Relaxed structures: Pm-3m TmTl(111) on P4/mmm CoPt(101)

1 cell of TmTl(111) on 2 of CoPt(101), with [1-10] along [1-1-1]; the film is strained by +1.9% and +0.7% in the plane and −0.7% along its normal. The learned potential PET-MAD placed the film on the substrate, for up to three pairs of terminations. DFT then relaxed up to 6 Å on each side of the interface, with the rest of the substrate held and the rest of the film rigid, and the same atoms of each slab alone.

The interface (12 Co, 12 Pt, 6 Tl and 6 Tm atoms), relaxed in r2SCAN+rVV10:
36
Lattice="2.6719 4.573 0 -2.6719 4.573 0 0 0 38.4" pbc="T T F"
Co 0 1.34 6.994
Pt -1.336 3.627 6.994
Pt 1.336 3.627 6.994
Co 0 5.913 6.994
Co 0 2.901 9.162
Pt -1.336 5.188 9.162
Pt 1.336 5.188 9.162
Co 0 7.474 9.162
Co 0 4.463 11.331
Pt -1.336 6.749 11.331
Pt 1.336 6.749 11.331
Co 0 9.036 11.331
Co -0.006 1.397 13.463
Pt -1.331 3.696 13.51
Pt 1.339 3.699 13.524
Co 0.011 5.976 13.475
Pt -1.333 5.334 15.61
Co -0.069 2.983 15.706
Pt 1.339 5.264 15.701
Co 0.077 7.554 15.702
Co -2.533 4.497 17.74
Co -0.123 4.498 17.741
Pt 1.343 2.321 17.81
Pt 1.345 6.744 18.062
Tl 1.344 4.083 19.965
Tm -1.328 5.556 20.184
Tl -1.326 2.467 21.717
Tm 1.347 3.928 22.903
Tl -1.323 5.44 23.849
Tm -1.323 2.394 24.96
Tl 1.349 3.918 26.023
Tm -1.326 5.432 27.185
Tl -1.326 2.37 28.151
Tm 1.345 3.889 29.363
Tl -1.327 5.415 30.741
Tm -1.326 2.355 31.224

The strained slab of Pm-3m TmTl(111) alone (6 Tl and 6 Tm atoms), relaxed in r2SCAN+rVV10:
12
Lattice="2.6719 4.573 0 -2.6719 4.573 0 0 0 25.6" pbc="T T F"
Tl 1.366 3.87 7.11
Tm -1.306 5.411 8.247
Tl -1.306 2.361 8.991
Tm 1.366 3.873 10.257
Tl -1.305 5.401 11.371
Tm -1.304 2.345 12.342
Tl 1.367 3.87 13.405
Tm -1.308 5.383 14.567
Tl -1.308 2.321 15.533
Tm 1.363 3.841 16.746
Tl -1.309 5.367 18.124
Tm -1.307 2.307 18.607

The interface (12 Co, 12 Pt, 6 Tl and 6 Tm atoms), relaxed in r2SCAN+rVV10:
36
Lattice="2.6719 4.573 0 -2.6719 4.573 0 0 0 38.4" pbc="T T F"
Co 0 1.34 6.961
Pt -1.336 3.627 6.961
Pt 1.336 3.627 6.961
Co 0 5.913 6.961
Co 0 2.901 9.129
Pt -1.336 5.188 9.129
Pt 1.336 5.188 9.129
Co 0 7.474 9.129
Co 0 4.463 11.298
Pt -1.336 6.749 11.298
Pt 1.336 6.749 11.298
Co 0 9.036 11.298
Co 0.021 1.402 13.423
Co -0.022 5.978 13.43
Pt -1.335 3.689 13.476
Pt 1.335 3.713 13.469
Co -0.039 2.99 15.65
Pt -1.336 5.297 15.608
Pt 1.336 5.347 15.617
Co 0.038 7.562 15.651
Pt 1.337 2.345 17.743
Co 0.007 4.516 17.662
Co -0.004 9.088 17.663
Pt 1.337 6.682 18.853
Tm -1.331 5.232 19.844
Tl 1.341 3.751 20.24
Tm 1.342 6.753 21.514
Tl -1.328 5.221 22.848
Tm 1.344 3.688 23.557
Tl 1.346 6.721 24.84
Tm -1.326 5.197 25.902
Tl 1.347 3.683 27.02
Tm 1.344 6.733 28.068
Tl -1.325 5.211 29.407
Tm 1.35 3.697 30.285
Tl 1.351 6.761 31.243

The strained slab of Pm-3m TmTl(111) alone (6 Tl and 6 Tm atoms), relaxed in r2SCAN+rVV10:
12
Lattice="2.6719 4.573 0 -2.6719 4.573 0 0 0 25.6" pbc="T T F"
Tm -1.319 5.188 7.144
Tl 1.352 3.673 7.539
Tm 1.352 6.714 8.895
Tl -1.318 5.191 10.137
Tm 1.354 3.675 11.099
Tl 1.355 6.731 12.194
Tm -1.317 5.207 13.257
Tl 1.356 3.693 14.374
Tm 1.353 6.742 15.422
Tl -1.316 5.22 16.761
Tm 1.359 3.706 17.639
Tl 1.36 6.77 18.597
